Relaxed crystal structures

MoRuP2 (P63/mmc), relaxed in r2SCAN:
{"group": "P6_3/mmc", "cell": {"a": 3.34, "c": 11.812}, "sites": [["Ru", "2a", 0, 0, 0], ["Mo", "2b", 0, 0, 0.25], ["P", "4f", "1/3", "2/3", 0.1211]]}

Mo5Ru3Al2 (P4/mmm), relaxed in r2SCAN:
{"group": "P4/mmm", "cell": {"a": 3.091, "c": 15.28}, "sites": [["Ru", "1a", 0, 0, 0], ["Al", "2h", 0.5, 0.5, 0.0904], ["Ru", "2g", 0, 0, 0.1942], ["Mo", "2h", 0.5, 0.5, 0.2915], ["Mo", "2g", 0, 0, 0.3964], ["Mo", "1d", 0.5, 0.5, 0.5]]}

Mg3Mo5Rh4 (P4/mmm), relaxed in r2SCAN:
{"group": "P4/mmm", "cell": {"a": 3.129, "c": 18.561}, "sites": [["Mg", "1a", 0, 0, 0], ["Rh", "2h", 0.5, 0.5, 0.0821], ["Mg", "2g", 0, 0, 0.1608], ["Rh", "2h", 0.5, 0.5, 0.2512], ["Mo", "2g", 0, 0, 0.3319], ["Mo", "2h", 0.5, 0.5, 0.415], ["Mo", "1b", 0, 0, 0.5]]}

Ti3Mo5Rh2 (P4/mmm), relaxed in r2SCAN:
{"group": "P4/mmm", "cell": {"a": 3.136, "c": 15.556}, "sites": [["Ti", "1a", 0, 0, 0], ["Rh", "2h", 0.5, 0.5, 0.0955], ["Ti", "2g", 0, 0, 0.198], ["Mo", "2h", 0.5, 0.5, 0.2981], ["Mo", "2g", 0, 0, 0.3978], ["Mo", "1d", 0.5, 0.5, 0.5]]}

TiMo2ZnC2 (P63/mmc), relaxed in r2SCAN:
{"group": "P6_3/mmc", "cell": {"a": 2.98, "c": 18.755}, "sites": [["Ti", "2a", 0, 0, 0], ["Zn", "2b", 0, 0, 0.25], ["Mo", "4f", "1/3", "2/3", 0.1331], ["C", "4f", "2/3", "1/3", 0.0688]]}

KAgMo6S6 (P-6), relaxed in r2SCAN:
{"group": "P-6", "cell": {"a": 8.802, "c": 4.417}, "sites": [["Ag", "1c", "1/3", "2/3", 0], ["K", "1e", "2/3", "1/3", 0], ["Mo", "3j", 0.1893, 0.1505, 0], ["Mo", "3k", 0.0407, 0.19, 0.5], ["S", "3j", 0.0792, 0.3602, 0], ["S", "3k", 0.3584, 0.2809, 0.5]]}

Mo7Re4RuAl2 (P4/mmm), relaxed in r2SCAN:
{"group": "P4/mmm", "cell": {"a": 3.113, "c": 21.634}, "sites": [["Ru", "1a", 0, 0, 0], ["Al", "2h", 0.5, 0.5, 0.0638], ["Re", "2g", 0, 0, 0.1397], ["Mo", "2h", 0.5, 0.5, 0.2043], ["Re", "2g", 0, 0, 0.2822], ["Mo", "2h", 0.5, 0.5, 0.3528], ["Mo", "2g", 0, 0, 0.4273], ["Mo", "1d", 0.5, 0.5, 0.5]]}

Ti2W3Mo5Re4 (P4/mmm), relaxed in PBEsol:
{"group": "P4/mmm", "cell": {"a": 3.114, "c": 21.841}, "sites": [["W", "1a", 0, 0, 0], ["W", "2h", 0.5, 0.5, 0.0733], ["Re", "2g", 0, 0, 0.1436], ["Ti", "2h", 0.5, 0.5, 0.2148], ["Re", "2g", 0, 0, 0.2859], ["Mo", "2h", 0.5, 0.5, 0.3556], ["Mo", "2g", 0, 0, 0.4287], ["Mo", "1d", 0.5, 0.5, 0.5]]}

Mo10Re3Al (P4/mmm), relaxed in r2SCAN:
{"group": "P4/mmm", "cell": {"a": 3.132, "c": 21.859}, "sites": [["Al", "1a", 0, 0, 0], ["Re", "2h", 0.5, 0.5, 0.0714], ["Mo", "2g", 0, 0, 0.1372], ["Mo", "2h", 0.5, 0.5, 0.2128], ["Mo", "2g", 0, 0, 0.2826], ["Mo", "2h", 0.5, 0.5, 0.3566], ["Mo", "2g", 0, 0, 0.4277], ["Re", "1d", 0.5, 0.5, 0.5]]}

W6Mo4Tc3Al (P4/mmm), relaxed in PBEsol:
{"group": "P4/mmm", "cell": {"a": 3.118, "c": 21.768}, "sites": [["Al", "1a", 0, 0, 0], ["Tc", "2h", 0.5, 0.5, 0.071], ["W", "2g", 0, 0, 0.1368], ["Mo", "2h", 0.5, 0.5, 0.2119], ["Mo", "2g", 0, 0, 0.2821], ["W", "2h", 0.5, 0.5, 0.356], ["W", "2g", 0, 0, 0.4272], ["Tc", "1d", 0.5, 0.5, 0.5]]}

Mo3Tc4RuAl2 (P4/mmm), relaxed in PBEsol:
{"group": "P4/mmm", "cell": {"a": 3.065, "c": 15.211}, "sites": [["Ru", "1a", 0, 0, 0], ["Al", "2h", 0.5, 0.5, 0.0915], ["Tc", "2g", 0, 0, 0.1984], ["Mo", "2h", 0.5, 0.5, 0.2911], ["Tc", "2g", 0, 0, 0.3996], ["Mo", "1d", 0.5, 0.5, 0.5]]}

W2Mo5Tc4RuAl2 (P4/mmm), relaxed in PBEsol:
{"group": "P4/mmm", "cell": {"a": 3.094, "c": 21.435}, "sites": [["Ru", "1a", 0, 0, 0], ["Al", "2h", 0.5, 0.5, 0.0643], ["Tc", "2g", 0, 0, 0.1402], ["W", "2h", 0.5, 0.5, 0.2052], ["Tc", "2g", 0, 0, 0.2816], ["Mo", "2h", 0.5, 0.5, 0.3536], ["Mo", "2g", 0, 0, 0.4268], ["Mo", "1d", 0.5, 0.5, 0.5]]}

WMo2Tc3Al (P4/mmm), relaxed in r2SCAN:
{"group": "P4/mmm", "cell": {"a": 3.108, "c": 21.546}, "sites": [["Mo", "1a", 0, 0, 0], ["Tc", "2h", 0.5, 0.5, 0.0702], ["Al", "2g", 0, 0, 0.1388], ["Tc", "2h", 0.5, 0.5, 0.2133], ["W", "2g", 0, 0, 0.2787], ["Tc", "2h", 0.5, 0.5, 0.3546], ["Mo", "2g", 0, 0, 0.4273], ["Mo", "1d", 0.5, 0.5, 0.5]]}

WMo2Tc3Al (P4/mmm), relaxed in PBEsol:
{"group": "P4/mmm", "cell": {"a": 3.09, "c": 21.449}, "sites": [["Mo", "1a", 0, 0, 0], ["Tc", "2h", 0.5, 0.5, 0.0703], ["Al", "2g", 0, 0, 0.1392], ["Tc", "2h", 0.5, 0.5, 0.2132], ["W", "2g", 0, 0, 0.2792], ["Tc", "2h", 0.5, 0.5, 0.355], ["Mo", "2g", 0, 0, 0.4276], ["Mo", "1d", 0.5, 0.5, 0.5]]}

WMo2Tc3Al (P42/mmc), relaxed in r2SCAN:
{"group": "P4_2/mmc", "cell": {"a": 4.924, "c": 34.419}, "sites": [["Tc", "2c", 0, 0.5, 0], ["Tc", "4i", 0, 0.5, 0.1423], ["Al", "4i", 0, 0.5, 0.2856], ["Al", "4i", 0, 0.5, 0.4297], ["Tc", "4g", 0, 0, 0.0367], ["Tc", "4g", 0, 0, 0.1059], ["Tc", "4g", 0, 0, 0.1795], ["Tc", "2e", 0, 0, 0.25], ["Tc", "4k", 0.2422, 0.5, 0.5], ["W", "8p", 0.5, 0.2489, 0.1418], ["Mo", "8p", 0.5, 0.2534, 0.2865], ["Mo", "8p", 0.5, 0.2531, 0.4301]]}

WMo2Tc3Al (P4/nmm), relaxed in r2SCAN:
{"group": "P4/nmm", "origin": 2, "cell": {"a": 3.102, "c": 21.654}, "sites": [["Mo", "2c", 0.25, 0.25, 0.039], ["Tc", "2c", 0.25, 0.25, 0.8947], ["Al", "2c", 0.25, 0.25, 0.1775], ["Tc", "2c", 0.25, 0.25, 0.7499], ["W", "2c", 0.25, 0.25, 0.3155], ["Tc", "2c", 0.25, 0.25, 0.6068], ["Mo", "2c", 0.25, 0.25, 0.462]]}
